Relaxed surfaces of Te4GeLi2Ba (I-42m)

Miller indices refer to the conventional cell with roughly a = 7.5 Å, c = 8.7 Å. A slab's termination, or an adsorbate's site, needn't be the most stable one. Unless it was free, the lattice is the bulk crystal's, which may come from another functional.

A (100) slab (3 Ba, 3 Ge, 6 Li and 12 Te atoms), relaxed in r2SCAN+rVV10:
24
Lattice="7.5827 0 0 0 8.8181 0 0 0 26.3866" pbc="T T F"
Te 6.207 1.636 7.744
Te 1.376 7.182 7.744
Ge 0 0 9.161
Ba 0 4.409 9.431
Li 4.171 1.685 9.564
Li 3.411 7.134 9.564
Te 1.598 1.395 10.724
Te 5.985 7.423 10.724
Te 5.342 2.939 11.735
Te 2.24 5.879 11.735
Ba 3.791 0 13.193
Li 0 2.108 13.193
Ge 3.791 4.409 13.193
Li 0 6.71 13.193
Te 2.24 2.939 14.651
Te 5.342 5.879 14.651
Te 5.985 1.395 15.662
Te 1.598 7.423 15.662
Li 3.411 1.685 16.822
Li 4.171 7.134 16.822
Ba 0 4.409 16.956
Ge 0 0 17.226
Te 1.376 1.636 18.643
Te 6.207 7.182 18.643

A (110) slab (3 Ba, 3 Ge, 6 Li and 12 Te atoms), relaxed in r2SCAN+rVV10:
24
Lattice="6.9418 0 0 -1.341 6.811 0 0 0 31.8854" pbc="T T F"
Te 1.924 1.955 8.471
Li 0.333 4.05 8.741
Te 1.936 5.742 10.327
Ge 2.719 3.266 10.53
Te 5.319 3.321 10.598
Ba 6.773 0.117 10.665
Te 1.841 2.201 12.732
Li 1.917 6.615 13.163
Li 6.233 3.435 13.275
Te 4.529 5.656 13.815
Te 6.163 2.493 15.943
Ba 2.73 3.337 15.943
Te 1.083 6.512 15.943
Ge 5.452 6.804 15.943
Te 4.529 5.656 18.07
Li 6.233 3.435 18.61
Li 1.917 6.615 18.722
Te 1.841 2.201 19.154
Ba 6.773 0.117 21.22
Te 5.319 3.321 21.287
Ge 2.719 3.266 21.355
Te 1.936 5.742 21.559
Li 0.333 4.05 23.144
Te 1.924 1.955 23.415

A (211) slab (4 Ba, 4 Ge, 8 Li and 16 Te atoms), relaxed in r2SCAN+rVV10 with the first 13 atoms held:
32
Lattice="6.9418 0 0 1.4593 11.538 0 0 0 27.7681" pbc="T T F"
Ba 2.8 7.999 11.856
Te 6.007 2.99 12.086
Te 6.235 7.184 12.284
Li 0.671 0.722 12.648
Te 4.666 10.995 12.683
Ge 6.942 4.983 13.439
Te 2.575 4.795 13.538
Li 6.271 9.245 14.23
Ba 4.141 1.968 15.022
Te 1.866 8.497 15.251
Te 0.635 1.153 15.449
Te 6.007 4.964 15.848
Li 3.471 6.229 15.813
Li 2.033 8.554 8.48
Ba 7.152 2.65 8.936
Te 4.719 9.005 8.875
Te 3.577 1.788 9.049
Te 1.865 5.776 9.104
Li 6.424 6.938 9.633
Te 8.181 10.817 10.175
Ge 5.579 11.05 10.222
Li 3.4 4.009 10.912
Te 5.337 10.267 16.64
Ge 2.746 10.482 16.671
Li 0.705 3.172 17.458
Ba 7.021 7.533 18.164
Te 3.294 2.401 18.496
Li 5.098 0.261 18.585
Te 3.543 6.772 18.755
Ge 4.532 4.496 19.066
Te 1.938 10.433 19.096
Te 6.849 4.378 19.908

A (310) slab (5 Ba, 5 Ge, 10 Li and 20 Te atoms), relaxed in r2SCAN+rVV10 with the first 18 atoms held:
40
Lattice="8.8181 0 0 -4.409 11.9893 0 0 0 29.1911" pbc="T T F"
Ba 0 0 12.198
Ge 4.409 0 12.198
Te 2.938 6.244 12.696
Te 1.471 10.09 13.148
Li 2.205 3.597 13.397
Li 6.614 3.597 13.397
Te -2.938 9.093 13.646
Te 2.938 0.95 14.097
Ba 0 7.194 14.596
Ge 4.409 7.194 14.596
Te 7.347 1.448 15.094
Te 5.88 5.294 15.545
Li -2.205 10.79 15.794
Li 2.205 10.79 15.794
Te 1.471 4.298 16.044
Te 2.938 8.144 16.495
Ge 0 2.398 16.993
Ba 4.409 2.398 16.993
Te 7.205 3.901 8.032
Te 1.644 6.678 8.732
Li 3.441 1.321 9.47
Ge 0.082 4.847 9.641
Ba 4.485 4.917 9.901
Te -1.505 10.883 10.339
Te 1.552 2.937 10.722
Te 5.86 1.768 10.925
Li 1.603 8.067 11.09
Li -1.875 8.401 11.274
Te -1.307 5.799 11.679
Te -1.466 8.433 17.575
Te 1.525 0.505 17.929
Li -1.841 5.768 17.991
Li 1.689 6.263 18.062
Te 1.307 11.442 18.651
Te 7.334 3.246 18.911
Ba 4.361 9.633 19.368
Ge 0.014 9.313 19.544
Li 3.4 0.181 20.072
Te 1.69 7.58 20.425
Te -1.63 9.987 21.406
